Relaxed surfaces of SbPt6Sn (P4mm)

Miller indices refer to the conventional cell with roughly a = 4.0 Å, c = 26.3 Å. A slab's termination, or an adsorbate's site, needn't be the most stable one. Unless it was free, the lattice is the bulk crystal's, which may come from another functional.

A (001) slab (36 Pt, 6 Sb and 6 Sn atoms), relaxed in r2SCAN with the first 26 atoms held:
48
Lattice="5.6315 0 0 0 5.6315 0 0 0 38.0023" pbc="T T F"
Pt 1.408 1.408 12.874
Pt 4.224 1.408 12.874
Pt 1.408 4.224 12.874
Pt 4.224 4.224 12.874
Sb 0 0 14.684
Sb 2.816 2.816 14.684
Pt 1.408 1.408 16.507
Pt 4.224 1.408 16.507
Pt 1.408 4.224 16.507
Pt 4.224 4.224 16.507
Sn 2.816 0 18.493
Sn 0 2.816 18.493
Pt 0 0 18.626
Pt 2.816 2.816 18.626
Pt 1.408 1.408 20.623
Pt 4.224 1.408 20.623
Pt 1.408 4.224 20.623
Pt 4.224 4.224 20.623
Sn 2.816 0 22.622
Sn 0 2.816 22.622
Pt 0 0 22.684
Pt 2.816 2.816 22.684
Pt 1.408 1.408 24.71
Pt 4.224 1.408 24.71
Pt 1.408 4.224 24.71
Pt 4.224 4.224 24.71
Sb 0 0 7.089
Sb 2.816 2.816 7.089
Pt 1.407 1.408 8.829
Pt 4.223 1.407 8.829
Pt 1.408 4.224 8.829
Pt 4.224 4.223 8.829
Pt 2.816 0 10.833
Pt 0 2.816 10.833
Pt 0 0 10.864
Pt 2.816 2.816 10.864
Sn 2.816 0 26.655
Sn 0 2.816 26.655
Pt 0 0 26.833
Pt 2.816 2.816 26.833
Pt 3.851 1.035 28.868
Pt 1.035 1.781 28.868
Pt 4.597 3.851 28.868
Pt 1.781 4.597 28.868
Pt 0 0 30.723
Pt 2.816 2.816 30.723
Sb 2.816 0 31.192
Sb 0 2.816 31.192

A (113) slab (72 Pt, 12 Sb and 12 Sn atoms), relaxed in r2SCAN with the first 37 atoms held:
96
Lattice="5.6315 0 0 2.8157 27.6259 0 0 0 24.692" pbc="T T F"
Pt 2.816 1.856 10.543
Pt 5.631 1.855 10.542
Pt 4.224 16.343 10.759
Pt 7.039 16.343 10.759
Pt 1.408 7.672 10.932
Pt 4.224 7.672 10.932
Sb 2.816 22.59 11.287
Pt 5.631 22.631 11.3
Pt 4.224 27.119 11.262
Pt 7.039 27.119 11.262
Sn 5.631 13.925 11.461
Pt 2.816 13.984 11.48
Sb 5.631 5.506 11.715
Pt 4.224 20.243 12.011
Pt 7.039 20.243 12.011
Sb 5.631 25.088 12.089
Pt 1.408 11.591 12.19
Pt 4.224 11.591 12.19
Pt 1.408 3.352 12.502
Pt 4.224 3.352 12.502
Sn 5.631 17.813 12.71
Pt 2.816 17.872 12.729
Sn 2.816 9.133 12.88
Pt 5.631 9.259 12.92
Pt 2.816 0.994 13.223
Pt 5.631 0.995 13.224
Pt 4.224 15.482 13.44
Pt 7.039 15.482 13.44
Pt 1.408 6.811 13.613
Pt 4.224 6.811 13.613
Pt 4.224 26.258 13.943
Pt 7.039 26.258 13.943
Sb 5.631 21.729 13.968
Pt 2.816 21.77 13.981
Sn 2.816 13.064 14.142
Pt 5.631 13.123 14.161
Sb 2.816 4.645 14.396
Sn 5.631 19.28 7.316
Pt 1.351 4.847 7.401
Pt 4.28 4.847 7.401
Pt 2.816 19.396 7.523
Sn 2.816 10.775 7.556
Pt 5.631 10.948 7.687
Pt 2.816 2.632 7.937
Pt 5.631 2.611 7.905
Pt 4.213 17.078 8.078
Pt 7.05 17.078 8.078
Pt 1.337 8.591 8.282
Pt 4.294 8.591 8.282
Pt 1.448 0.433 8.631
Pt 4.184 0.433 8.631
Sn 2.816 14.77 8.63
Sb 5.631 23.23 8.673
Pt 5.631 14.821 8.812
Pt 2.816 23.459 8.793
Sb 2.816 6.488 8.881
Pt 4.212 21.051 9.216
Pt 7.051 21.051 9.216
Sb 2.816 25.995 9.27
Pt 1.428 12.524 9.424
Pt 4.204 12.524 9.424
Pt 1.448 4.257 9.959
Pt 4.183 4.257 9.959
Sn 2.816 18.604 10.066
Pt 5.631 18.744 10.065
Sn 5.631 10.058 10.232
Pt 2.816 10.141 10.272
Pt 4.221 19.358 14.625
Pt 7.042 19.358 14.625
Pt 1.407 10.718 14.773
Pt 4.224 10.718 14.773
Sb 2.816 24.225 14.862
Pt 1.414 2.454 15.191
Pt 4.218 2.454 15.191
Pt 5.631 16.913 15.412
Pt 2.816 8.328 15.661
Sn 5.631 8.207 15.804
Pt 2.816 0.179 15.886
Pt 5.631 0.17 15.851
Pt 4.258 14.631 16.097
Pt 7.005 14.631 16.097
Pt 1.422 5.92 16.249
Pt 4.21 5.92 16.249
Pt 5.631 21.153 16.533
Pt 4.264 25.537 16.576
Pt 6.999 25.537 16.576
Sb 2.816 20.606 16.694
Pt 2.816 12.382 16.761
Sb 5.631 3.817 16.972
Sn 5.631 12.418 16.994
Pt 4.33 18.511 17.19
Pt 6.933 18.511 17.19
Pt 1.418 10.077 17.312
Pt 4.213 10.077 17.312
Sn 2.816 16.421 17.313
Sb 5.631 23.571 17.536

A (113) slab (72 Pt, 12 Sb and 12 Sn atoms), relaxed in r2SCAN with the first 56 atoms held:
96
Lattice="5.6315 0 0 2.8157 27.6259 0 0 0 28.8996" pbc="T T F"
Sn 5.631 8.272 11.414
Pt 2.816 8.398 11.454
Pt 2.816 0.134 11.758
Pt 5.631 0.133 11.757
Pt 4.224 14.621 11.974
Pt 7.039 14.621 11.974
Pt 1.408 5.95 12.147
Pt 4.224 5.95 12.147
Sb 2.816 20.868 12.502
Pt 5.631 20.909 12.515
Pt 4.224 25.397 12.477
Pt 7.039 25.397 12.477
Sn 5.631 12.203 12.676
Pt 2.816 12.262 12.695
Sb 5.631 3.784 12.93
Pt 4.224 18.521 13.227
Pt 7.039 18.521 13.227
Sb 5.631 23.366 13.304
Pt 1.408 9.869 13.405
Pt 4.224 9.869 13.405
Pt 1.408 1.63 13.717
Pt 4.224 1.63 13.717
Sn 5.631 16.091 13.925
Pt 2.816 16.15 13.944
Sn 2.816 7.411 14.095
Pt 5.631 7.537 14.135
Pt 2.816 26.899 14.439
Pt 5.631 26.898 14.438
Pt 1.408 13.76 14.655
Pt 4.224 13.76 14.655
Pt 1.408 5.089 14.828
Pt 4.224 5.089 14.828
Pt 2.816 20.048 15.196
Sb 5.631 20.007 15.183
Pt 4.224 24.536 15.158
Pt 7.039 24.536 15.158
Sn 2.816 11.342 15.357
Pt 5.631 11.401 15.376
Sb 2.816 2.923 15.611
Pt 4.224 17.66 15.907
Pt 7.039 17.66 15.907
Sb 2.816 22.505 15.985
Pt 1.408 9.008 16.086
Pt 4.224 9.008 16.086
Pt 1.408 0.769 16.398
Pt 4.224 0.769 16.398
Sn 2.816 15.23 16.606
Pt 5.631 15.289 16.625
Sn 5.631 6.55 16.776
Pt 2.816 6.676 16.816
Pt 2.816 26.037 17.119
Pt 5.631 26.038 17.12
Pt 1.408 12.899 17.336
Pt 4.224 12.899 17.336
Pt 1.408 4.228 17.509
Pt 4.224 4.228 17.509
Sb 2.816 22.103 7.161
Pt 5.631 22.668 7.453
Pt 4.259 20.011 7.875
Pt 7.004 20.011 7.875
Sb 5.631 25.246 7.966
Sn 5.631 17.54 8.364
Pt 2.816 17.757 8.577
Pt 4.2 15.392 9.291
Pt 7.063 15.392 9.291
Sb 5.631 21.561 9.739
Sn 2.816 12.963 9.843
Pt 2.816 21.776 9.912
Pt 4.265 26.304 9.89
Pt 6.998 26.304 9.89
Pt 5.631 13.076 10.047
Pt 4.217 19.345 10.584
Pt 7.046 19.345 10.584
Sb 2.816 24.267 10.565
Pt 1.385 10.742 10.756
Pt 4.247 10.742 10.756
Sn 2.816 16.901 11.175
Pt 5.631 17.01 11.246
Pt 4.241 23.752 17.83
Pt 7.022 23.752 17.83
Pt 2.816 10.573 17.997
Sn 5.631 10.605 18.208
Sb 5.631 2.134 18.31
Pt 1.384 8.191 18.713
Pt 4.247 8.191 18.713
Pt 1.434 0.055 18.956
Pt 4.198 0.055 18.956
Pt 5.631 5.856 19.451
Sn 2.816 5.956 19.58
Pt 2.816 25.12 19.689
Pt 5.631 25.132 19.662
Pt 1.421 3.534 20.148
Pt 4.21 3.534 20.148
Sb 2.816 1.331 20.901
Pt 4.187 26.677 21.355
Pt 7.076 26.677 21.355

A (112) slab (72 Pt, 12 Sb and 12 Sn atoms), relaxed in r2SCAN with the first 40 atoms held:
96
Lattice="5.6315 0 0 0 26.8988 0 0 0 27.4221" pbc="T T F"
Sn 2.816 17.999 11.785
Pt 0 18.061 11.799
Pt 1.408 11.757 11.889
Pt 4.224 11.757 11.889
Sb 2.816 5.655 12.022
Pt 1.408 26.525 12.171
Pt 4.224 26.525 12.171
Sb 2.816 22.022 12.647
Pt 1.408 15.753 12.744
Pt 4.224 15.753 12.744
Pt 0 22.064 12.656
Sn 0 9.38 12.82
Pt 2.816 9.51 12.847
Pt 1.408 3.59 13.02
Pt 4.224 3.59 13.02
Sb 0 24.587 13.196
Pt 1.408 19.758 13.602
Pt 4.224 19.758 13.602
Sn 0 13.417 13.684
Pt 2.816 13.477 13.697
Pt 1.408 7.143 13.78
Pt 4.224 7.143 13.78
Pt 0 1.316 13.973
Pt 2.816 1.317 13.973
Sn 0 17.41 14.539
Pt 1.408 11.167 14.642
Pt 4.224 11.167 14.642
Pt 2.816 17.471 14.552
Sb 0 5.066 14.775
Pt 1.408 25.936 14.924
Pt 4.224 25.936 14.924
Sb 0 21.432 15.4
Pt 2.816 21.475 15.409
Pt 1.408 15.163 15.498
Pt 4.224 15.163 15.498
Sn 2.816 8.79 15.573
Pt 0 8.92 15.601
Pt 1.408 3.001 15.773
Pt 4.224 3.001 15.773
Sb 2.816 23.998 15.949
Sb 2.816 22.817 7.162
Pt 0 23.288 7.378
Sb 0 25.901 7.628
Pt 1.38 20.812 8.102
Pt 4.252 20.812 8.102
Sn 0 14.34 8.233
Pt 2.816 14.506 8.423
Sn 0 18.495 8.868
Pt 2.816 18.65 9.058
Pt 1.432 12.198 9.193
Pt 4.199 12.198 9.193
Pt 1.375 0.192 9.441
Pt 4.256 0.192 9.441
Sb 0 22.516 9.822
Sn 2.816 9.839 9.899
Pt 1.399 16.377 9.89
Pt 4.233 16.377 9.89
Pt 2.816 22.665 9.946
Pt 0 10.013 10.118
Sb 2.816 25.189 10.385
Pt 1.345 4.138 10.456
Pt 4.287 4.138 10.456
Pt 1.403 20.355 10.881
Pt 4.229 20.355 10.881
Pt 1.366 7.775 11.044
Pt 4.266 7.775 11.044
Sn 2.816 14.003 10.988
Pt 0 14.098 10.952
Pt 0 1.882 11.094
Pt 2.816 1.873 11.161
Pt 1.401 19.218 16.325
Pt 4.23 19.218 16.325
Pt 1.395 6.584 16.488
Pt 4.237 6.584 16.488
Pt 0 12.884 16.504
Pt 0 0.792 16.645
Pt 2.816 0.822 16.615
Sn 2.816 12.828 16.955
Pt 0 17.094 17.238
Pt 1.405 10.575 17.362
Pt 4.226 10.575 17.362
Sb 2.816 4.523 17.543
Sn 2.816 17.092 17.458
Pt 1.361 25.44 17.601
Pt 4.271 25.44 17.601
Pt 1.364 14.847 18.092
Pt 4.267 14.847 18.092
Pt 2.816 8.399 18.293
Pt 1.404 2.5 18.549
Pt 4.227 2.5 18.549
Sn 0 8.447 18.465
Pt 0 0.236 19.218
Pt 2.816 0.211 19.166
Pt 1.405 6.149 19.17
Pt 4.227 6.149 19.17
Sb 0 4.091 20.082

A (100) slab (54 Pt, 9 Sb and 9 Sn atoms), relaxed in r2SCAN with the first 24 atoms held:
72
Lattice="3.9821 0 0 0 26.3027 0 0 0 24.2352" pbc="T T F"
Sb 0 0.048 11.122
Pt 1.991 1.728 11.122
Pt 0 3.757 11.122
Pt 1.991 5.782 11.122
Sb 0 7.592 11.122
Pt 1.991 9.414 11.122
Pt 0 11.534 11.122
Pt 1.991 13.53 11.122
Pt 0 15.591 11.122
Pt 1.991 17.617 11.122
Pt 0 19.676 11.122
Pt 1.991 21.713 11.122
Pt 0 23.77 11.122
Pt 0 1.728 13.113
Pt 1.991 3.758 13.113
Pt 0 5.782 13.113
Pt 0 9.414 13.113
Sn 1.991 11.401 13.113
Pt 0 13.53 13.113
Sn 1.991 15.529 13.113
Pt 0 17.617 13.113
Sn 1.991 19.613 13.113
Pt 0 21.713 13.113
Sb 1.991 23.727 13.113
Sb 0 0.208 6.918
Sb 0 7.547 7.066
Pt 1.991 9.385 7.228
Pt 0 15.562 7.239
Pt 1.991 17.605 7.24
Pt 1.991 1.861 7.273
Pt 0 3.807 7.308
Pt 1.991 5.763 7.331
Pt 0 11.462 7.276
Pt 1.991 13.51 7.261
Pt 0 19.682 7.262
Pt 1.991 21.686 7.258
Pt 0 23.918 7.286
Sb 1.991 23.748 8.982
Pt 0 1.692 9.133
Pt 0 9.318 9.137
Sn 1.991 11.418 9.097
Sn 1.991 15.556 9.073
Sn 1.991 19.629 9.085
Pt 1.991 3.763 9.197
Pt 0 5.838 9.177
Pt 0 13.521 9.163
Pt 0 17.615 9.159
Pt 0 21.787 9.164
Pt 0 3.809 14.911
Pt 1.991 5.994 14.999
Pt 0 11.621 14.999
Pt 1.991 1.658 15.066
Pt 1.991 13.586 15.146
Pt 0 15.594 15.122
Pt 1.991 17.594 15.133
Pt 0 19.587 15.062
Pt 1.991 21.638 15.093
Pt 0 23.744 15.072
Sb 0 0.02 15.247
Pt 1.991 9.542 15.185
Sb 0 7.747 15.274
Pt 0 2.082 16.926
Pt 1.991 3.853 16.875
Pt 0 5.624 16.873
Pt 0 9.991 17.069
Pt 0 13.617 17.082
Pt 0 17.524 17.096
Pt 0 21.293 17.092
Sb 1.991 23.025 17.338
Sn 1.991 11.76 17.407
Sn 1.991 15.571 17.367
Sn 1.991 19.356 17.451

A (111) slab (72 Pt, 12 Sb and 12 Sn atoms), relaxed in r2SCAN with the first 36 atoms held:
96
Lattice="5.6315 0 0 2.8157 26.453 0 0 0 25.1194" pbc="T T F"
Pt 4.224 21.44 10.451
Pt 7.039 21.44 10.451
Sn 5.631 11.036 10.753
Pt 2.816 11.168 10.767
Pt 1.408 1.269 11.124
Pt 4.224 1.269 11.124
Sn 5.631 15.141 11.193
Pt 2.816 15.203 11.199
Pt 1.408 5.299 11.555
Pt 4.224 5.299 11.555
Sn 5.631 19.202 11.627
Pt 2.816 19.264 11.634
Pt 1.408 8.911 11.942
Pt 4.224 8.911 11.942
Pt 2.816 23.335 12.07
Sb 5.631 23.292 12.065
Sb 2.816 25.901 12.345
Pt 1.408 13.004 12.38
Pt 4.224 13.004 12.38
Pt 2.816 3.137 12.74
Pt 5.631 3.136 12.74
Pt 4.224 17.067 12.815
Pt 7.039 17.067 12.815
Sb 5.631 6.949 13.148
Pt 4.224 21.14 13.251
Pt 7.039 21.14 13.251
Sn 2.816 10.737 13.553
Pt 5.631 10.869 13.567
Pt 1.408 0.969 13.923
Pt 4.224 0.969 13.923
Sn 2.816 14.842 13.993
Pt 5.631 14.903 13.999
Pt 1.408 4.999 14.355
Pt 4.224 4.999 14.355
Sn 2.816 18.902 14.427
Pt 5.631 18.964 14.434
Sn 2.816 19.694 6.868
Sb 5.631 8.277 7.002
Pt 4.28 17.616 7.416
Pt 6.983 17.616 7.416
Pt 2.816 4.163 7.641
Pt 5.631 4.161 7.631
Pt 4.317 21.616 7.731
Pt 6.946 21.616 7.731
Sn 2.816 11.356 8.03
Pt 5.631 11.428 8.144
Pt 1.395 6.366 8.198
Pt 4.237 6.366 8.198
Sn 2.816 15.506 8.285
Pt 1.384 1.924 8.415
Pt 4.247 1.924 8.415
Pt 5.631 15.476 8.537
Pt 5.631 19.533 8.877
Sb 2.816 23.347 9.013
Pt 1.412 9.157 9.051
Pt 4.22 9.157 9.051
Sb 5.631 26.339 9.325
Pt 5.631 23.739 9.379
Pt 1.435 13.35 9.498
Pt 4.197 13.35 9.498
Pt 2.816 3.546 10.129
Pt 5.631 3.554 10.096
Pt 4.193 17.426 10.078
Pt 7.07 17.426 10.078
Sb 2.816 7.219 10.314
Pt 1.373 8.825 14.835
Pt 4.258 8.825 14.835
Sb 2.816 22.941 14.852
Pt 5.631 23.001 14.937
Pt 1.403 12.637 15.052
Pt 4.228 12.637 15.052
Sb 5.631 25.593 15.208
Pt 2.816 2.839 15.609
Pt 5.631 2.851 15.689
Sb 2.816 6.766 15.658
Pt 4.221 16.556 15.769
Pt 7.042 16.556 15.769
Pt 4.221 20.796 16.203
Pt 7.042 20.796 16.203
Pt 1.387 0.698 16.678
Pt 4.244 0.698 16.678
Pt 2.816 14.313 16.798
Sn 5.631 14.348 16.868
Pt 1.392 4.804 16.992
Pt 4.239 4.804 16.992
Pt 2.816 18.585 17.028
Sn 5.631 9.692 17.143
Sn 5.631 18.493 17.162
Pt 2.816 9.688 17.447
Pt 2.816 22.937 17.477
Pt 1.459 11.958 17.55
Pt 4.173 11.958 17.55
Sb 5.631 22.624 17.59
Pt 1.383 7.421 17.691
Pt 4.249 7.421 17.691
Sb 2.816 25.489 18.054

A (103) slab (54 Pt, 9 Sb and 9 Sn atoms), relaxed in r2SCAN with the first 27 atoms held:
72
Lattice="3.9821 0 0 0 28.8885 0 0 0 25.0461" pbc="T T F"
Pt 0 15.217 10.532
Pt 1.991 10.672 10.655
Pt 0 6.102 10.766
Pt 1.991 1.971 11.076
Pt 0 26.345 11.213
Pt 0 21.642 11.264
Sn 1.991 17.034 11.357
Pt 0 12.549 11.507
Sn 1.991 7.91 11.587
Sb 0 3.619 11.825
Pt 1.991 28.194 12.052
Pt 0 18.946 12.226
Pt 1.991 14.393 12.345
Sb 0 23.992 12.331
Pt 0 9.849 12.468
Pt 1.991 5.278 12.578
Pt 0 1.147 12.889
Pt 1.991 25.522 13.026
Sb 1.991 20.779 13.058
Pt 0 16.268 13.196
Sn 1.991 11.669 13.294
Pt 0 7.208 13.455
Pt 0 27.369 13.865
Pt 1.991 18.123 14.039
Pt 0 13.57 14.158
Pt 1.991 9.026 14.28
Pt 0 4.455 14.391
Pt 0 8.095 7.395
Sn 1.991 18.597 7.638
Sn 1.991 9.847 7.723
Pt 0 28.263 7.807
Pt 1.991 3.736 7.967
Pt 0 23.238 8.019
Sb 0 5.393 8.116
Pt 0 14.167 8.077
Pt 1.991 1.007 8.418
Pt 0 20.389 8.548
Sb 0 25.733 8.602
Pt 0 11.332 8.749
Pt 1.991 16.048 8.714
Pt 1.991 6.973 8.951
Sb 1.991 22.114 9.178
Pt 0 2.634 9.288
Pt 0 17.81 9.392
Pt 1.991 27.202 9.419
Sn 1.991 13.214 9.514
Pt 0 8.833 9.954
Pt 0 0.131 10.359
Pt 1.991 19.611 10.429
Pt 1.991 0.425 14.682
Pt 0 24.686 14.78
Pt 0 10.919 15.006
Sn 1.991 15.291 14.975
Sn 1.991 6.337 15.175
Pt 0 20.035 15.235
Sb 0 1.999 15.572
Pt 1.991 26.657 15.668
Pt 0 17.271 15.885
Pt 1.991 12.759 15.992
Pt 1.991 3.738 16.172
Pt 0 8.492 16.204
Sb 0 22.451 16.197
Pt 0 28.382 16.377
Pt 1.991 24.079 16.552
Sb 1.991 18.825 16.742
Pt 0 5.577 16.935
Pt 0 14.505 16.882
Pt 0 25.801 17.245
Sn 1.991 9.947 17.406
Pt 1.991 16.197 17.434
Pt 0 11.775 17.517
Pt 1.991 7.27 17.615

A (101) slab (54 Pt, 9 Sb and 9 Sn atoms), relaxed in r2SCAN with the first 26 atoms held:
72
Lattice="3.9821 0 0 0 26.6025 0 0 0 25.964" pbc="T T F"
Pt 1.991 20.873 10.95
Pt 0 8.414 11.077
Pt 0 22.906 11.257
Sn 1.991 10.378 11.375
Sb 0 25.457 11.644
Pt 0 12.484 11.693
Pt 1.991 0.516 11.895
Sn 1.991 14.46 11.993
Pt 0 2.523 12.199
Pt 0 16.524 12.305
Pt 1.991 4.524 12.502
Sn 1.991 18.498 12.604
Sb 0 6.314 12.773
Pt 0 20.575 12.918
Pt 1.991 8.116 13.046
Sb 1.991 22.565 13.22
Pt 0 10.212 13.363
Pt 1.991 12.186 13.662
Pt 0 0.218 13.864
Pt 0 14.224 13.97
Pt 1.991 2.226 14.168
Pt 1.991 16.226 14.274
Pt 0 4.226 14.471
Pt 0 18.262 14.582
Pt 1.991 20.276 14.887
Pt 0 7.818 15.014
Sn 1.991 11.303 7.244
Pt 0 9.49 7.295
Sb 0 26.327 7.554
Pt 0 23.751 7.719
Pt 0 13.149 7.787
Sn 1.991 15.178 7.861
Pt 1.991 1.308 8.133
Pt 0 3.205 8.445
Pt 0 17.093 8.385
Sn 1.991 19.048 8.413
Sb 0 6.97 8.728
Pt 1.991 5.149 8.759
Pt 0 20.962 8.934
Sb 1.991 22.849 9.044
Pt 1.991 8.759 9.08
Pt 0 10.859 9.545
Pt 1.991 12.838 9.694
Pt 0 0.825 9.95
Pt 0 14.829 10.004
Pt 1.991 2.856 10.312
Pt 1.991 16.819 10.33
Pt 0 4.902 10.584
Pt 0 18.839 10.625
Pt 0 22.383 15.055
Sn 1.991 9.842 15.352
Pt 0 11.88 15.602
Sb 0 24.853 15.702
Pt 1.991 26.488 15.796
Pt 0 2.006 15.963
Sn 1.991 13.864 15.983
Pt 0 15.919 16.194
Pt 1.991 4.13 16.389
Sn 1.991 17.898 16.468
Sb 0 5.806 16.836
Pt 0 20.325 16.901
Pt 1.991 7.616 16.953
Pt 0 9.611 17.212
Pt 1.991 11.593 17.504
Pt 0 0.004 17.707
Pt 0 13.6 17.804
Pt 1.991 1.749 17.928
Sb 1.991 21.699 17.854
Pt 1.991 15.603 18.085
Pt 0 3.494 18.183
Pt 0 17.502 18.423
Pt 1.991 19.24 18.657

A (102) slab (54 Pt, 9 Sb and 9 Sn atoms), relaxed in r2SCAN with the first 26 atoms held:
72
Lattice="3.9821 0 0 0 27.482 0 0 0 25.4364" pbc="T T F"
Sn 1.991 10.335 10.674
Pt 1.991 4.38 10.951
Pt 0 18.831 11.166
Pt 0 12.373 11.291
Sb 0 6.112 11.476
Pt 0 27.405 11.682
Pt 1.991 20.782 11.757
Sn 1.991 14.286 11.87
Pt 1.991 7.856 12.004
Pt 1.991 1.866 12.27
Pt 0 22.75 12.353
Pt 0 16.284 12.475
Pt 0 9.885 12.618
Pt 0 3.803 12.857
Sn 1.991 18.194 13.054
Sb 0 25.22 13.101
Pt 1.991 11.796 13.197
Pt 1.991 26.828 13.588
Pt 0 20.205 13.663
Pt 0 13.768 13.794
Pt 0 7.279 13.91
Pt 0 1.288 14.176
Sb 1.991 22.131 14.246
Pt 1.991 15.707 14.381
Sn 1.991 9.181 14.485
Pt 1.991 3.226 14.762
Pt 1.991 5.654 7.556
Sb 0 7.309 7.634
Pt 0 20.008 7.638
Pt 0 13.542 7.746
Sn 1.991 15.41 7.84
Pt 0 1.388 8.058
Pt 1.991 21.902 8.107
Pt 1.991 8.988 8.248
Pt 1.991 3.08 8.43
Pt 0 17.169 8.549
Pt 0 23.893 8.726
Pt 0 10.901 8.801
Sn 1.991 19.08 9.003
Pt 0 4.823 9.089
Sb 0 26.448 9.137
Pt 1.991 12.801 9.391
Pt 1.991 0.526 9.783
Pt 0 21.36 9.941
Pt 0 8.382 10.095
Pt 0 14.889 10.057
Sb 1.991 23.286 10.356
Pt 0 2.46 10.485
Pt 1.991 16.862 10.545
Pt 0 17.693 14.897
Pt 0 11.188 15.078
Sb 0 4.941 15.422
Pt 0 26.206 15.442
Pt 1.991 19.641 15.526
Sn 1.991 13.162 15.639
Pt 1.991 6.739 15.781
Pt 1.991 0.766 16.094
Pt 0 21.683 16.178
Pt 0 8.878 16.439
Pt 0 15.397 16.362
Pt 0 2.57 16.574
Pt 1.991 10.71 17.081
Sb 0 24.125 17.107
Pt 0 18.838 17.343
Pt 1.991 25.788 17.259
Sn 1.991 16.915 17.416
Pt 0 12.59 17.482
Pt 0 6.526 17.694
Pt 0 0.107 17.755
Pt 1.991 14.328 17.98
Sb 1.991 20.462 18.053
Sn 1.991 8.273 18.289

A (104) slab (72 Pt, 12 Sb and 12 Sn atoms), relaxed in r2SCAN with the first 38 atoms held:
96
Lattice="3.9821 0 0 0 30.7497 0 0 0 27.9517" pbc="T T F"
Pt 0 17.542 11.379
Sn 1.991 10.189 11.582
Pt 1.991 29.507 11.642
Pt 0 2.896 11.82
Pt 0 14.767 12.026
Sb 0 22.54 12.078
Pt 1.991 7.448 12.249
Pt 1.991 26.745 12.297
Sb 1.991 19.264 12.422
Sb 0 0.306 12.579
Pt 0 11.975 12.663
Sn 1.991 4.595 12.849
Pt 1.991 23.977 12.948
Pt 1.991 16.51 13.082
Pt 0 9.211 13.317
Pt 0 28.476 13.345
Pt 1.991 1.865 13.524
Sn 1.991 13.683 13.697
Pt 0 6.417 13.952
Pt 0 25.713 13.999
Pt 0 18.27 14.147
Pt 1.991 10.944 14.366
Pt 0 3.678 14.621
Pt 0 22.946 14.651
Pt 0 15.479 14.785
Sn 1.991 8.127 14.988
Pt 1.991 27.444 15.048
Pt 0 0.833 15.227
Pt 0 12.705 15.433
Sb 0 20.477 15.484
Pt 1.991 5.385 15.655
Pt 1.991 24.682 15.703
Sb 1.991 17.201 15.828
Sb 0 28.993 15.986
Pt 0 9.913 16.069
Sn 1.991 2.533 16.256
Pt 1.991 21.914 16.354
Pt 1.991 14.448 16.488
Pt 0 10.781 7.429
Sn 1.991 12.567 7.609
Pt 1.991 15.244 7.72
Pt 0 22.301 7.696
Pt 0 8.051 7.885
Pt 0 19.486 8.051
Pt 0 27.321 8.09
Pt 0 16.82 8.537
Sb 0 24.707 8.533
Pt 0 5.18 8.575
Pt 1.991 0.878 8.815
Sb 1.991 21.054 8.777
Pt 1.991 9.682 8.904
Pt 1.991 28.865 8.88
Sb 0 2.525 9.038
Pt 0 13.829 8.989
Sn 1.991 6.819 9.172
Pt 1.991 26.065 9.535
Pt 1.991 18.433 9.66
Pt 0 30.354 9.948
Pt 0 11.304 10.039
Pt 1.991 3.914 10.136
Sn 1.991 15.762 10.277
Pt 0 8.456 10.575
Pt 0 27.754 10.717
Pt 1.991 13.104 10.843
Pt 0 20.298 10.912
Pt 0 25.005 11.192
Pt 0 5.728 11.266
Pt 0 7.051 16.762
Pt 0 26.46 16.799
Pt 1.991 30.597 16.93
Sn 1.991 11.589 17.055
Pt 0 4.206 17.304
Pt 0 23.666 17.319
Pt 0 16.309 17.576
Pt 1.991 8.824 17.727
Pt 0 20.871 17.988
Pt 0 1.562 18.118
Pt 0 13.501 18.257
Pt 1.991 25.425 18.411
Sn 1.991 6.058 18.549
Pt 0 29.607 18.622
Pt 0 10.522 18.883
Pt 1.991 3.2 19.07
Sb 0 18.454 19.091
Pt 1.991 22.699 19.105
Sb 1.991 14.873 19.33
Pt 0 7.821 19.519
Sb 0 26.875 19.496
Pt 1.991 12.162 19.642
Sn 1.991 0.518 19.73
Pt 1.991 20.024 19.656
Pt 0 4.985 19.888
Pt 0 24.303 19.977
Pt 1.991 28.499 20.005
Sn 1.991 9.411 20.474
Pt 0 21.647 20.56
